Relaxed structures: InAl3C3

In InAl3C3, one In atom in 4 was replaced by Tl or Pb. All runs used one cell of 28 atoms, in which the atoms and the lattice relaxed.

InAl3C3 (P-6m2), relaxed in LDA (GPAW):
{"group": "P-6m2", "cell": {"a": 3.376, "c": 9.359}, "sites": [["Al", "1e", "2/3", "1/3", 0], ["Al", "2g", 0, 0, 0.226], ["C", "1a", 0, 0, 0], ["C", "2h", "1/3", "2/3", 0.2793], ["In", "1d", "1/3", "2/3", 0.5]]}

InAl3C3 (P-6m2), relaxed in PBE (VASP):
{"group": "P-6m2", "cell": {"a": 3.422, "c": 9.529}, "sites": [["Al", "1c", "1/3", "2/3", 0], ["Al", "2g", 0, 0, 0.2257], ["C", "1a", 0, 0, 0], ["C", "2i", "2/3", "1/3", 0.2777], ["In", "1f", "2/3", "1/3", 0.5]]}

Tl substituting for In in InAl3C3 (P-6m2), 1 in 4, relaxed in LDA (GPAW):
{"group": "P-6m2", "cell": {"a": 6.752, "c": 9.387}, "sites": [["Al", "1e", "2/3", "1/3", 0], ["Al", "2h", "1/3", "2/3", 0.2261], ["Al", "3j", 0.1666, 0.3333, 0], ["Al", "6n", 0.3344, 0.1672, 0.2249], ["C", "1c", "1/3", "2/3", 0], ["C", "2g", 0, 0, 0.2756], ["C", "3j", 0.3338, 0.1669, 0], ["C", "6n", 0.0001, 0.5001, 0.2798], ["In", "3k", 0.5001, 0.0003, 0.5], ["Tl", "1b", 0, 0, 0.5]]}

Tl substituting for In in InAl3C3 (P-6m2), 1 in 4, relaxed in PBE (VASP):
{"group": "P-6m2", "cell": {"a": 6.846, "c": 9.56}, "sites": [["Al", "1e", "2/3", "1/3", 0], ["Al", "2h", "1/3", "2/3", 0.2259], ["Al", "3j", 0.1666, 0.3332, 0], ["Al", "6n", 0.3345, 0.1672, 0.2246], ["C", "1c", "1/3", "2/3", 0], ["C", "2g", 0, 0, 0.2732], ["C", "3j", 0.3339, 0.1669, 0], ["C", "6n", 0.0001, 0.5001, 0.2783], ["In", "3k", 0.5001, 0.0003, 0.5], ["Tl", "1b", 0, 0, 0.5]]}

Pb substituting for In in InAl3C3 (P-6m2), 1 in 4, relaxed in LDA (GPAW):
{"group": "P-6m2", "cell": {"a": 6.75, "c": 9.404}, "sites": [["Al", "1e", "2/3", "1/3", 0], ["Al", "2h", "1/3", "2/3", 0.226], ["Al", "3j", 0.167, 0.3339, 0], ["Al", "6n", 0.3373, 0.1687, 0.2243], ["C", "1c", "1/3", "2/3", 0], ["C", "2g", 0, 0, 0.2726], ["C", "3j", 0.3331, 0.1666, 0], ["C", "6n", 0.0001, 0.5, 0.279], ["In", "3k", 0.5004, 0.0008, 0.5], ["Pb", "1b", 0, 0, 0.5]]}

Pb substituting for In in InAl3C3 (P-6m2), 1 in 4, relaxed in PBE (VASP):
{"group": "P-6m2", "cell": {"a": 6.841, "c": 9.594}, "sites": [["Al", "1e", "2/3", "1/3", 0], ["Al", "2h", "1/3", "2/3", 0.2257], ["Al", "3j", 0.1668, 0.3337, 0], ["Al", "6n", 0.3378, 0.1689, 0.2237], ["C", "1c", "1/3", "2/3", 0], ["C", "2g", 0, 0, 0.2669], ["C", "3j", 0.3336, 0.1668, 0], ["C", "6n", 0.0002, 0.5001, 0.2776], ["In", "3k", 0.5004, 0.0008, 0.5], ["Pb", "1b", 0, 0, 0.5]]}
